Relaxed structures: Pm-3m SrTiO3(110) on P212121 Ag2GeO3(001)

3 cells of SrTiO3(110) on 2 of Ag2GeO3(001), with [1-11] along [010]; the film is strained by +2.5% and −2.7% in the plane and +0.2% along its normal. The learned potential PET-MAD placed the film on the substrate, for up to three pairs of terminations. DFT then relaxed up to 6 Å on each side of the interface, with the rest of the substrate held and the rest of the film rigid, and the same atoms of each slab alone.

The interface (40 Ag, 20 Ge, 123 O, 21 Sr and 21 Ti atoms), relaxed in r2SCAN+rVV10:
225
Lattice="0 6.9306 0 -9.3033 0 0 0 0 60.48" pbc="T T F"
O -8.188 6.432 7.654
O -3.536 6.432 7.654
Ag -7.013 1.195 8.288
Ag -2.361 1.195 8.288
Ag -4.698 2.594 9.049
Ag -0.046 2.594 9.049
O -5.495 4.724 9.149
O -0.843 4.724 9.149
Ge -8.987 6.095 9.107
Ge -4.335 6.095 9.107
O -5.153 0.563 9.764
O -0.502 0.563 9.764
O -7.303 2.812 10.05
O -2.651 2.812 10.05
Ge -6.684 4.372 10.451
Ge -2.032 4.372 10.451
O -7.894 5.654 10.488
O -3.243 5.654 10.488
Ag -6.518 0.801 11.336
Ag -1.866 0.801 11.336
O -5.984 4.382 12.071
O -1.332 4.382 12.071
Ag -9.178 2.71 12.281
Ag -4.527 2.71 12.281
Ag -4.667 6.12 12.721
Ag -0.016 6.12 12.721
O -7.904 0.975 12.933
O -3.252 0.975 12.933
Ag -7.399 4.347 13.834
Ag -2.747 4.347 13.834
Ge -7.084 0.901 14.479
Ge -2.432 0.901 14.479
O -5.938 2.278 14.513
O -1.286 2.278 14.513
O -6.29 6.319 14.738
O -1.638 6.319 14.738
O -8.616 4.077 15.564
O -3.964 4.077 15.564
O -8.264 1.187 15.789
O -3.612 1.187 15.789
Ge -4.758 2.564 15.823
Ge -0.106 2.564 15.823
Ag -5.073 6.049 16.467
Ag -0.421 6.049 16.467
O -5.578 2.49 17.368
O -0.927 2.49 17.368
Ag -7.064 4.202 17.518
Ag -2.413 4.202 17.518
Ag -6.891 0.737 18.028
Ag -2.239 0.737 18.028
O -8.377 5.955 18.178
O -3.725 5.955 18.178
Ag -8.882 2.583 19.079
Ag -4.231 2.583 19.079
Ge -9.197 6.029 19.723
Ge -4.545 6.029 19.723
O -5.691 4.653 19.757
O -1.039 4.653 19.757
O -5.34 0.612 19.982
O -0.688 0.612 19.982
O -7.665 2.853 20.808
O -3.014 2.853 20.808
O -8.017 5.743 21.033
O -3.365 5.743 21.033
Ge -6.871 4.367 21.067
Ge -2.22 4.367 21.067
Ag -6.556 0.882 21.712
Ag -1.905 0.882 21.712
O -6.051 4.44 22.613
O -1.399 4.44 22.613
Ag -9.216 2.728 22.763
Ag -4.565 2.728 22.763
Ag -4.739 6.194 23.272
Ag -0.087 6.194 23.272
O -7.904 0.975 23.422
O -3.252 0.975 23.422
Ag -7.399 4.347 24.323
Ag -2.747 4.347 24.323
Ge -7.084 0.901 24.968
Ge -2.432 0.901 24.968
O -5.938 2.278 25.001
O -1.286 2.278 25.001
O -6.29 6.319 25.227
O -1.638 6.319 25.227
O -8.616 4.077 26.052
O -3.964 4.077 26.052
O -8.264 1.187 26.278
O -3.612 1.187 26.278
Ge -4.758 2.564 26.311
Ge -0.106 2.564 26.311
Ag -5.073 6.049 26.956
Ag -0.421 6.049 26.956
O -5.555 2.496 27.881
O -0.906 2.522 27.86
Ag -6.972 4.165 28.061
Ag -2.345 4.198 28.088
Ag -6.829 0.745 28.485
Ag -2.296 0.662 28.455
O -8.223 5.895 28.498
O -3.849 5.731 28.72
Ag -4.115 2.561 29.577
Ag -8.717 2.567 29.689
Ge -9.05 6.04 30.041
O -0.718 0.542 30.148
O -0.617 4.525 30.31
Ge -4.321 5.893 30.407
O -4.79 0.582 30.782
O -5.494 4.709 30.99
O -2.547 2.685 31.144
O -7.743 6.281 31.176
Ag -6.539 1.736 31.402
O -2.882 5.514 31.373
Ge -1.745 4.178 31.67
O -7.745 3.448 31.902
Ag -0.08 1.262 32.124
Ge -6.924 4.973 32.08
Ag -2.743 0.701 32.444
Ag -4.21 2.995 32.501
O -1.071 4.025 33.235
O -6.866 5.721 33.64
O -8.677 1.356 34.044
O -5.585 3.357 33.952
O -2.65 6.214 34.093
Sr -7.919 3.605 34.894
Ti -1.726 4.934 34.994
Ti -7.823 0.144 35.107
O -3.109 3.417 35.143
O -0.068 5.788 35.132
O -6.136 0.999 35.205
Sr -4.819 5.748 35.211
Sr -1.552 1.285 35.32
Ti -4.757 2.419 35.325
O -3.827 1.045 36.396
O -0.685 3.37 36.422
O -7.05 5.594 36.472
O -8.474 1.034 36.624
O -2.324 5.662 36.643
O -5.418 3.375 36.666
Ti -3.147 0.036 37.915
O -1.581 1.146 37.897
Ti -0.03 2.396 37.883
Sr -3.115 3.554 37.944
Ti -6.304 4.695 37.941
O -4.72 5.793 37.883
Sr -0.052 5.817 37.869
Sr -6.278 1.19 37.967
O -7.759 3.42 38.006
O -3.934 1.187 39.246
O -0.84 3.503 39.249
O -8.59 1.158 39.333
O -5.458 3.509 39.338
O -7.03 5.807 39.276
O -2.406 5.806 39.325
Ti -7.806 0.035 40.676
O -6.255 1.19 40.676
Sr -1.604 1.19 40.676
Ti -4.705 2.346 40.676
Sr -7.806 3.501 40.676
O -3.154 3.501 40.676
Ti -1.604 4.656 40.676
Sr -4.705 5.811 40.676
O -0.053 5.811 40.676
O -8.581 1.19 42.058
O -3.929 1.19 42.058
O -5.48 3.501 42.058
O -0.828 3.501 42.058
O -7.03 5.811 42.058
O -2.379 5.811 42.058
Ti -3.154 0.035 43.44
Sr -6.255 1.19 43.44
O -1.604 1.19 43.44
Ti -0.053 2.346 43.44
O -7.806 3.501 43.44
Sr -3.154 3.501 43.44
Ti -6.255 4.656 43.44
O -4.705 5.811 43.44
Sr -0.053 5.811 43.44
O -8.581 1.19 44.821
O -3.929 1.19 44.821
O -5.48 3.501 44.821
O -0.828 3.501 44.821
O -7.03 5.811 44.821
O -2.379 5.811 44.821
Ti -7.806 0.035 46.203
O -6.255 1.19 46.203
Sr -1.604 1.19 46.203
Ti -4.705 2.346 46.203
Sr -7.806 3.501 46.203
O -3.154 3.501 46.203
Ti -1.604 4.656 46.203
Sr -4.705 5.811 46.203
O -0.053 5.811 46.203
O -8.581 1.19 47.585
O -3.929 1.19 47.585
O -5.48 3.501 47.585
O -0.828 3.501 47.585
O -7.03 5.811 47.585
O -2.379 5.811 47.585
Sr -6.258 1.253 48.935
Sr -3.157 3.563 48.935
Sr -0.056 5.873 48.935
Ti -3.183 0.108 48.978
O -1.593 1.164 48.974
Ti -0.082 2.418 48.978
O -7.796 3.475 48.974
Ti -6.284 4.729 48.978
O -4.695 5.785 48.974
O -8.489 1.064 50.228
O -5.388 3.374 50.228
O -2.287 5.684 50.228
O -3.877 1.036 50.446
O -0.776 3.346 50.446
O -6.978 5.656 50.446
Sr -1.68 1.264 51.697
Sr -7.882 3.574 51.697
Sr -4.781 5.884 51.697
Ti -7.956 0.305 51.784
Ti -4.855 2.615 51.784
Ti -1.754 4.925 51.784
O -6.165 1.054 51.925
O -3.064 3.364 51.925
O -9.267 5.674 51.925
O -8.787 1.443 52.803
O -5.686 3.753 52.803
O -2.585 6.063 52.803

The strained slab of Pm-3m SrTiO3(110) alone (63 O, 21 Sr and 21 Ti atoms), relaxed in r2SCAN+rVV10:
105
Lattice="0 6.9306 0 -9.3033 0 0 0 0 32" pbc="T T F"
O -8.735 1.351 6.653
O -5.634 3.661 6.653
O -2.533 5.971 6.653
O -6.122 0.979 7.545
O -3.021 3.29 7.545
O -9.223 5.6 7.545
Ti -7.905 0.216 7.676
Sr -1.634 1.179 7.723
Ti -4.804 2.526 7.676
Sr -7.836 3.49 7.723
Ti -1.702 4.836 7.676
Sr -4.735 5.8 7.723
O -3.825 0.952 8.966
O -0.724 3.262 8.966
O -6.926 5.573 8.966
O -8.438 0.978 9.234
O -5.337 3.289 9.234
O -2.236 5.599 9.234
Ti -3.145 0.04 10.453
O -1.548 1.087 10.456
Sr -6.217 1.179 10.502
Ti -0.044 2.35 10.453
O -7.75 3.397 10.456
Sr -3.116 3.489 10.502
Ti -6.246 4.661 10.453
O -4.649 5.707 10.457
Sr -0.015 5.799 10.502
O -3.905 1.151 11.801
O -0.804 3.461 11.801
O -7.006 5.772 11.801
O -8.563 1.139 11.894
O -5.462 3.449 11.894
O -2.361 5.759 11.894
O -6.229 1.154 13.229
Sr -1.577 1.154 13.229
Ti -4.678 2.309 13.229
Sr -7.779 3.464 13.229
O -3.128 3.464 13.229
Ti -1.577 4.619 13.229
Sr -4.678 5.774 13.229
O -0.026 5.774 13.229
Ti -7.779 6.93 13.229
O -8.555 1.154 14.611
O -3.903 1.154 14.611
O -5.453 3.464 14.611
O -0.802 3.464 14.611
O -7.004 5.774 14.611
O -2.352 5.774 14.611
Sr -6.229 1.154 15.993
O -1.577 1.154 15.993
Ti -0.026 2.309 15.993
O -7.779 3.464 15.993
Sr -3.128 3.464 15.993
Ti -6.229 4.619 15.993
O -4.678 5.774 15.993
Sr -0.026 5.774 15.993
Ti -3.128 6.93 15.993
O -8.555 1.154 17.374
O -3.903 1.154 17.374
O -5.453 3.464 17.374
O -0.802 3.464 17.374
O -7.004 5.774 17.374
O -2.352 5.774 17.374
O -6.229 1.154 18.756
Sr -1.577 1.154 18.756
Ti -4.678 2.309 18.756
Sr -7.779 3.464 18.756
O -3.128 3.464 18.756
Ti -1.577 4.619 18.756
Sr -4.678 5.774 18.756
O -0.026 5.774 18.756
Ti -7.779 6.93 18.756
O -8.555 1.154 20.138
O -3.903 1.154 20.138
O -5.453 3.464 20.138
O -0.802 3.464 20.138
O -7.004 5.774 20.138
O -2.352 5.774 20.138
Ti -3.157 0.072 21.531
O -1.567 1.128 21.527
Sr -6.232 1.216 21.488
Ti -0.056 2.382 21.531
O -7.769 3.438 21.527
Sr -3.13 3.526 21.488
Ti -6.258 4.692 21.531
O -4.668 5.748 21.527
Sr -0.029 5.837 21.488
O -8.463 1.028 22.781
O -5.362 3.338 22.781
O -2.26 5.648 22.781
O -3.851 0.999 22.999
O -0.75 3.31 22.999
O -6.952 5.62 22.999
Sr -1.653 1.227 24.25
Sr -7.856 3.537 24.25
Sr -4.755 5.848 24.25
Ti -7.929 0.269 24.337
Ti -4.828 2.579 24.337
Ti -1.727 4.889 24.337
O -6.139 1.017 24.478
O -3.038 3.328 24.478
O -9.24 5.638 24.478
O -8.761 1.406 25.356
O -5.659 3.716 25.356
O -2.558 6.027 25.356
